Relaxed structures: Pnma Sb2S3(100) on I-42d AgAlTe2(101)

3 cells of Sb2S3(100) on 3 of AgAlTe2(101), with [010] along [1-3-1]; the film is strained by +1.6% and −1.5% in the plane and −0.3% along its normal. The learned potential PET-MAD placed the film on the substrate, for up to three pairs of terminations. DFT then relaxed up to 6 Å on each side of the interface, with the rest of the substrate held and the rest of the film rigid, and the same atoms of each slab alone.

The interface (24 Ag, 24 Al, 72 S, 48 Sb and 48 Te atoms), relaxed in r2SCAN+rVV10:
216
Lattice="9.5066 6.7986 0 -9.5066 6.7986 0 0 0 60.48" pbc="T T F"
Te -2.223 3.923 7.705
Te 4.115 3.923 7.705
Te 0.946 10.721 7.705
Ag -0.236 2.425 8.523
Ag -3.405 9.223 8.523
Ag 2.933 9.223 8.523
Ag -6.717 5.281 9.176
Ag -0.379 5.281 9.176
Ag 5.958 5.281 9.176
Te -7.758 7.901 9.635
Te -1.42 7.901 9.635
Te 4.918 7.901 9.635
Al -3.079 3.264 10.053
Al 3.259 3.264 10.053
Al 0.09 10.063 10.053
Te -4.579 5.293 10.875
Te 1.759 5.293 10.875
Te -1.41 12.092 10.875
Al 0.016 0.611 11.554
Al -3.153 7.41 11.554
Al 3.185 7.41 11.554
Te -1.575 2.606 12.125
Te -4.743 9.405 12.125
Te 1.594 9.405 12.125
Ag -6.338 4.735 12.957
Ag 0 4.735 12.957
Ag 6.338 4.735 12.957
Te -8.051 6.804 13.658
Te -1.713 6.804 13.658
Te 4.625 6.804 13.658
Ag -6.338 8.873 14.359
Ag 0 8.873 14.359
Ag 6.338 8.873 14.359
Te -4.753 4.203 15.173
Te 1.584 4.203 15.173
Te -1.584 11.002 15.173
Al -3.169 6.212 15.761
Al 3.169 6.212 15.761
Al 0 13.011 15.761
Te -1.456 1.482 16.461
Te -4.625 8.281 16.461
Te 1.713 8.281 16.461
Al 0 3.551 17.162
Al -3.169 10.35 17.162
Al 3.169 10.35 17.162
Te -1.584 5.56 17.75
Te 4.753 5.56 17.75
Te 1.584 12.359 17.75
Ag -6.338 7.689 18.564
Ag 0 7.689 18.564
Ag 6.338 7.689 18.564
Te 1.456 2.959 19.265
Te -1.713 9.758 19.265
Te 4.625 9.758 19.265
Ag -3.169 5.028 19.966
Ag 3.169 5.028 19.966
Ag 0 11.827 19.966
Te -4.753 7.157 20.781
Te 1.584 7.157 20.781
Te 7.922 7.157 20.781
Al 0 2.368 21.368
Al -3.169 9.166 21.368
Al 3.169 9.166 21.368
Te -1.456 4.436 22.069
Te 4.882 4.436 22.069
Te 1.713 11.235 22.069
Al -6.338 6.505 22.77
Al 0 6.505 22.77
Al 6.338 6.505 22.77
Te 1.584 1.716 23.357
Te -1.584 8.514 23.357
Te 4.753 8.514 23.357
Ag -3.178 3.857 24.201
Ag 3.251 3.802 24.27
Ag 0.062 10.58 24.302
Te 1.451 5.901 24.837
Te 7.744 5.869 24.852
Te -4.837 5.984 24.868
Ag 0.116 0.99 25.598
Ag 3.454 7.665 25.676
Ag -3.121 8.052 25.651
Te 1.978 10.016 26.217
Te -1.49 3.202 26.315
Te -4.794 10.076 26.596
Al -0.063 5.372 26.906
Al -6.238 5.444 27.03
Al 6.266 5.363 26.979
Al -0.31 9.512 27.22
Al -3.535 2.798 27.797
Te -1.532 7.353 27.83
Te -7.823 7.349 27.851
Te 4.844 7.297 28.044
Te -1.152 11.571 28.416
Al 2.859 2.836 28.464
Te 1.542 5 28.833
Te -4.678 4.732 29.01
S 3.198 2.568 30.789
S -0.175 0.517 31.014
S 6.183 5.025 31.04
Sb -7.141 6.978 31.446
Sb -3.749 9.217 31.588
Sb -0.818 11.636 31.642
S -0.158 3.864 31.811
S 3.041 6.165 31.823
S 6.221 8.392 31.881
S -4.378 6.671 32.718
S -1.242 8.942 32.78
S 1.917 11.133 32.78
Sb 5.287 6.311 33.045
Sb -1.062 1.837 33.066
Sb 1.921 4.351 33.117
Sb -4.779 3.734 33.585
Sb -1.699 6.041 33.588
Sb 1.587 8.404 33.608
S -7.542 7.727 33.781
S -4.43 9.993 33.801
S -1.302 12.345 33.981
S -2.464 3.862 34.692
S 0.742 6.081 34.668
S 3.887 8.427 34.718
Sb -5.054 7.522 34.947
Sb -1.876 9.803 35.014
Sb 1.328 12.081 34.979
S -5.592 4.977 35.629
S -2.413 7.22 35.656
S 0.71 9.479 35.673
S -0.845 1.544 36.683
S 2.324 3.811 36.683
S 5.493 6.077 36.683
Sb -0.262 4.069 37.319
Sb 2.907 6.336 37.319
Sb 6.075 8.602 37.319
S -7.195 7.236 37.629
S -4.026 9.502 37.629
S -0.857 11.768 37.629
S -2.843 4.365 38.45
S 0.326 6.631 38.45
S 3.495 8.897 38.45
Sb 0.003 0.313 38.731
Sb 3.172 2.579 38.731
Sb 6.341 4.846 38.731
Sb -5.717 5.079 39.295
Sb -2.548 7.345 39.295
Sb 0.621 9.611 39.295
S 0.319 3.269 39.583
S 3.487 5.535 39.583
S 6.656 7.801 39.583
S -4.838 7.196 40.42
S -1.67 9.462 40.42
S 1.499 11.728 40.42
Sb -2.268 3.578 40.723
Sb 0.901 5.844 40.723
Sb 4.07 8.11 40.723
S -4.854 3.838 41.342
S -1.685 6.104 41.342
S 1.484 8.37 41.342
S -0.092 0.422 42.388
S 3.076 2.688 42.388
S 6.245 4.954 42.388
Sb -7.017 6.966 43.026
Sb -3.849 9.232 43.026
Sb -0.68 11.498 43.026
S -0.09 3.802 43.328
S 3.079 6.068 43.328
S 6.248 8.335 43.328
S -4.443 6.671 44.166
S -1.274 8.938 44.166
S 1.894 11.204 44.166
Sb -0.953 1.662 44.43
Sb 2.216 3.928 44.43
Sb 5.384 6.194 44.43
Sb -4.742 3.696 45.011
Sb -1.573 5.962 45.011
Sb 1.596 8.228 45.011
S -7.599 7.767 45.292
S -4.43 10.034 45.292
S -1.261 12.3 45.292
S -2.446 3.838 46.123
S 0.723 6.104 46.123
S 3.892 8.37 46.123
Sb -5.013 7.471 46.429
Sb -1.845 9.737 46.429
Sb 1.324 12.003 46.429
S -5.596 4.938 47.054
S -2.428 7.204 47.054
S 0.741 9.47 47.054
S -0.819 1.506 48.057
S 2.349 3.772 48.057
S 5.518 6.038 48.057
Sb -0.254 4.072 48.722
Sb 2.915 6.338 48.722
Sb 6.084 8.604 48.722
S -7.172 7.198 49.086
S -4.003 9.464 49.086
S -0.834 11.73 49.086
S -2.824 4.325 49.82
S 0.345 6.591 49.82
S 3.514 8.857 49.82
Sb -0.027 0.354 50.129
Sb 3.142 2.62 50.129
Sb 6.311 4.886 50.129
Sb -5.837 5.242 50.801
Sb -2.668 7.508 50.801
Sb 0.501 9.774 50.801
S 0.351 3.219 50.95
S 3.52 5.485 50.95
S 6.689 7.751 50.95
S -4.878 7.247 52.002
S -1.709 9.513 52.002
S 1.46 11.779 52.002
Sb -2.324 3.616 52.098
Sb 0.845 5.883 52.098
Sb 4.014 8.149 52.098
S -4.843 3.803 52.77
S -1.675 6.069 52.77
S 1.494 8.335 52.77

The strained slab of Pnma Sb2S3(100) alone (72 S and 48 Sb atoms), relaxed in r2SCAN+rVV10:
120
Lattice="9.5066 6.7986 0 -9.5066 6.7986 0 0 0 35.84" pbc="T T F"
S -0.093 0.425 7.005
S 3.076 2.691 7.005
S 6.245 4.958 7.005
Sb -7.071 7.025 7.701
Sb -3.902 9.292 7.701
Sb -0.733 11.558 7.7
S -0.134 3.866 7.807
S 3.035 6.132 7.807
S 6.204 8.398 7.807
S -4.42 6.659 8.844
S -1.251 8.925 8.844
S 1.918 11.191 8.843
Sb -1.061 1.816 8.966
Sb 2.108 4.082 8.966
Sb 5.277 6.348 8.966
Sb -4.761 3.739 9.68
Sb -1.592 6.005 9.68
Sb 1.577 8.271 9.68
S -7.596 7.756 9.964
S -4.427 10.023 9.964
S -1.258 12.288 9.964
S -2.416 3.816 10.73
S 0.753 6.083 10.73
S 3.922 8.349 10.73
Sb -5.023 7.484 11.082
Sb -1.854 9.75 11.082
Sb 1.315 12.016 11.082
S -5.582 4.923 11.733
S -2.413 7.189 11.733
S 0.756 9.455 11.733
S -0.839 1.544 12.74
S 2.33 3.811 12.74
S 5.499 6.077 12.74
Sb -0.257 4.07 13.375
Sb 2.912 6.336 13.375
Sb 6.081 8.602 13.375
S -7.189 7.236 13.685
S -4.02 9.502 13.685
S -0.851 11.768 13.685
S -2.837 4.365 14.507
S 0.332 6.631 14.507
S 3.501 8.898 14.507
Sb 0.009 0.314 14.788
Sb 3.178 2.58 14.788
Sb 6.347 4.846 14.788
Sb -5.711 5.079 15.351
Sb -2.542 7.346 15.351
Sb 0.626 9.612 15.351
S 0.324 3.269 15.639
S 3.493 5.535 15.639
S 6.662 7.801 15.639
S -4.833 7.196 16.476
S -1.664 9.462 16.476
S 1.505 11.729 16.476
Sb -2.262 3.578 16.779
Sb 0.906 5.844 16.779
Sb 4.075 8.11 16.779
S -4.848 3.838 17.398
S -1.679 6.104 17.398
S 1.49 8.37 17.398
S -0.087 0.422 18.444
S 3.082 2.688 18.444
S 6.251 4.954 18.444
Sb -7.012 6.966 19.082
Sb -3.843 9.232 19.082
Sb -0.674 11.498 19.082
S -0.084 3.802 19.384
S 3.085 6.069 19.384
S 6.254 8.335 19.384
S -4.438 6.672 20.222
S -1.269 8.938 20.222
S 1.9 11.204 20.222
Sb -0.948 1.662 20.486
Sb 2.221 3.928 20.486
Sb 5.39 6.194 20.486
Sb -4.736 3.696 21.067
Sb -1.568 5.962 21.067
Sb 1.601 8.228 21.067
S -7.594 7.768 21.348
S -4.425 10.034 21.348
S -1.256 12.3 21.348
S -2.44 3.838 22.18
S 0.729 6.104 22.18
S 3.897 8.37 22.18
Sb -5.008 7.471 22.486
Sb -1.839 9.737 22.486
Sb 1.33 12.004 22.486
S -5.591 4.938 23.111
S -2.422 7.204 23.111
S 0.747 9.47 23.111
S -0.814 1.506 24.113
S 2.355 3.772 24.113
S 5.524 6.039 24.113
Sb -0.248 4.072 24.779
Sb 2.921 6.338 24.779
Sb 6.09 8.604 24.779
S -7.166 7.198 25.143
S -3.997 9.464 25.143
S -0.828 11.731 25.143
S -2.819 4.325 25.876
S 0.35 6.591 25.876
S 3.519 8.858 25.876
Sb -0.021 0.354 26.185
Sb 3.147 2.62 26.185
Sb 6.316 4.887 26.185
Sb -5.831 5.242 26.857
Sb -2.662 7.508 26.857
Sb 0.507 9.774 26.857
S 0.357 3.219 27.006
S 3.526 5.485 27.006
S 6.695 7.752 27.006
S -4.872 7.247 28.058
S -1.703 9.513 28.058
S 1.465 11.78 28.058
Sb -2.318 3.617 28.154
Sb 0.851 5.883 28.154
Sb 4.019 8.149 28.154
S -4.838 3.803 28.826
S -1.669 6.069 28.826
S 1.5 8.335 28.826

The interface (24 Ag, 24 Al, 72 S, 48 Sb and 48 Te atoms), relaxed in r2SCAN+rVV10:
216
Lattice="9.5066 6.7986 0 -9.5066 6.7986 0 0 0 60.48" pbc="T T F"
Te -7.851 7.977 7.662
Te -1.513 7.977 7.662
Te 4.825 7.977 7.662
Te -4.704 5.383 8.62
Te 1.634 5.383 8.62
Te -1.535 12.182 8.62
Al -3.585 3.091 8.914
Al 2.753 3.091 8.914
Al -0.416 9.89 8.914
Al 0.004 0.51 9.539
Al -3.165 7.308 9.539
Al 3.173 7.308 9.539
Te -1.454 2.64 10.268
Te -4.623 9.439 10.268
Te 1.715 9.439 10.268
Ag -6.191 4.862 10.917
Ag 0.147 4.862 10.917
Ag 6.484 4.862 10.917
Te -8.073 6.777 11.689
Te -1.735 6.777 11.689
Te 4.602 6.777 11.689
Ag -6.358 8.859 12.367
Ag -0.02 8.859 12.367
Ag 6.318 8.859 12.367
Te -4.753 4.203 13.21
Te 1.584 4.203 13.21
Te -1.584 11.002 13.21
Al -3.169 6.212 13.797
Al 3.169 6.212 13.797
Al 0 13.011 13.797
Te -1.456 1.482 14.498
Te -4.625 8.281 14.498
Te 1.713 8.281 14.498
Al 0 3.551 15.199
Al -3.169 10.35 15.199
Al 3.169 10.35 15.199
Te -1.584 5.56 15.786
Te 4.753 5.56 15.786
Te 1.584 12.359 15.786
Ag -6.338 7.689 16.601
Ag 0 7.689 16.601
Ag 6.338 7.689 16.601
Te 1.456 2.959 17.302
Te -1.713 9.758 17.302
Te 4.625 9.758 17.302
Ag -3.169 5.028 18.003
Ag 3.169 5.028 18.003
Ag 0 11.827 18.003
Te -4.753 7.157 18.817
Te 1.584 7.157 18.817
Te 7.922 7.157 18.817
Al 0 2.368 19.404
Al -3.169 9.166 19.404
Al 3.169 9.166 19.404
Te -1.456 4.436 20.105
Te 4.882 4.436 20.105
Te 1.713 11.235 20.105
Al -6.338 6.505 20.806
Al 0 6.505 20.806
Al 6.338 6.505 20.806
Te 1.584 1.716 21.393
Te -1.584 8.514 21.393
Te 4.753 8.514 21.393
Ag -3.169 3.845 22.208
Ag 3.169 3.845 22.208
Ag 0 10.643 22.208
Te -4.882 5.913 22.909
Te 1.456 5.913 22.909
Te 7.794 5.913 22.909
Ag 0 1.184 23.61
Ag -3.169 7.982 23.61
Ag 3.169 7.982 23.61
Te -1.533 3.348 24.352
Te -4.708 10.127 24.374
Te 1.539 10.103 24.502
Al -6.388 5.332 24.983
Al 0.076 5.285 25.056
Al 6.377 5.29 25.06
Te -1.309 7.433 25.631
Te 4.855 7.367 25.688
Te -7.761 7.453 25.686
Al -3.206 2.714 26.237
Al 3.348 2.65 26.44
Al 0.08 9.454 26.635
Te -4.686 4.775 26.905
Te 1.734 4.691 27.028
Te -1.606 11.452 27.144
Ag -3.416 7.313 27.244
Ag -0.386 0.352 27.34
Ag 2.822 7.284 27.54
Ag 3.03 10.131 28.194
Te -2.239 2.016 28.477
Ag 0.264 2.981 28.476
Te -5.216 8.649 28.656
Te 0.973 8.712 28.985
Ag -3.161 10.365 29.161
S 0.525 2.163 31.041
S 3.614 4.451 30.986
S 6.789 6.61 31.036
Sb -2.062 2.323 31.741
Sb 1.077 4.633 31.676
Sb 4.251 6.91 31.676
S -2.665 10.024 31.706
S 0.492 12.32 31.824
S -5.838 7.721 31.93
S -1.535 4.93 32.829
S 1.628 7.254 32.842
S 4.804 9.491 32.824
Sb -4.923 9.842 32.934
Sb -1.756 12.093 32.969
Sb -8.079 7.502 33.076
Sb -4.384 5.655 33.676
Sb -1.185 7.843 33.675
Sb 1.963 10.111 33.654
S 1.652 3.894 33.945
S 4.779 6.153 33.947
S -1.507 1.522 34.016
S -6.72 5.536 34.73
S -3.535 7.829 34.721
S -0.37 10.021 34.715
Sb -0.959 4.104 35.082
Sb 2.237 6.372 35.068
Sb 5.394 8.658 35.073
S -3.545 4.436 35.721
S -0.39 6.66 35.719
S 2.803 8.972 35.714
S 1.213 1.022 36.731
S 4.382 3.289 36.731
S 7.551 5.555 36.731
Sb -5.707 7.562 37.366
Sb -2.538 9.828 37.366
Sb 0.631 12.095 37.366
S -1.944 2.13 37.676
S 1.225 4.396 37.676
S 4.394 6.662 37.676
S -6.296 5 38.498
S -3.127 7.267 38.498
S 0.042 9.533 38.498
Sb 0.365 2.253 38.779
Sb 3.534 4.52 38.779
Sb 6.703 6.786 38.779
Sb -3.421 4.286 39.342
Sb -0.252 6.552 39.342
Sb 2.917 8.819 39.342
S -6.288 8.363 39.63
S -3.119 10.629 39.63
S 0.05 12.895 39.63
S -1.131 4.436 40.468
S 2.038 6.702 40.468
S 5.207 8.968 40.468
Sb -6.87 5.788 40.77
Sb -3.701 8.054 40.77
Sb -0.532 10.32 40.77
S -4.285 5.528 41.389
S -1.116 7.794 41.389
S 2.053 10.06 41.389
S 0.461 2.145 42.435
S 3.63 4.411 42.435
S 6.798 6.678 42.435
Sb -2.121 2.4 43.074
Sb 1.048 4.666 43.074
Sb 4.217 6.932 43.074
S -5.88 7.829 43.376
S -2.711 10.096 43.376
S 0.458 12.362 43.376
S -1.526 4.96 44.213
S 1.643 7.226 44.213
S 4.812 9.493 44.213
Sb -8.185 7.704 44.477
Sb -5.016 9.97 44.477
Sb -1.847 12.236 44.477
Sb -4.396 5.67 45.058
Sb -1.227 7.936 45.058
Sb 1.942 10.202 45.058
S -1.539 1.598 45.34
S 1.63 3.864 45.34
S 4.799 6.13 45.34
S -6.692 5.528 46.171
S -3.523 7.794 46.171
S -0.355 10.06 46.171
Sb -0.956 4.161 46.477
Sb 2.213 6.427 46.477
Sb 5.382 8.693 46.477
S -3.542 4.428 47.102
S -0.373 6.694 47.102
S 2.796 8.96 47.102
S 1.188 1.061 48.104
S 4.356 3.327 48.104
S 7.525 5.593 48.104
Sb -5.716 7.56 48.77
Sb -2.547 9.826 48.77
Sb 0.622 12.092 48.77
S -1.967 2.167 49.134
S 1.202 4.434 49.134
S 4.371 6.7 49.134
S -6.314 5.04 49.868
S -3.145 7.307 49.868
S 0.024 9.573 49.868
Sb 0.396 2.213 50.176
Sb 3.564 4.479 50.176
Sb 6.733 6.745 50.176
Sb -3.302 4.124 50.848
Sb -0.133 6.39 50.848
Sb 3.036 8.656 50.848
S -6.321 8.413 50.997
S -3.152 10.679 50.997
S 0.017 12.945 50.997
S -1.091 4.385 52.049
S 2.077 6.651 52.049
S 5.246 8.917 52.049
Sb -6.814 5.749 52.146
Sb -3.646 8.015 52.146
Sb -0.477 10.281 52.146
S -4.295 5.563 52.818
S -1.126 7.829 52.818
S 2.043 10.095 52.818
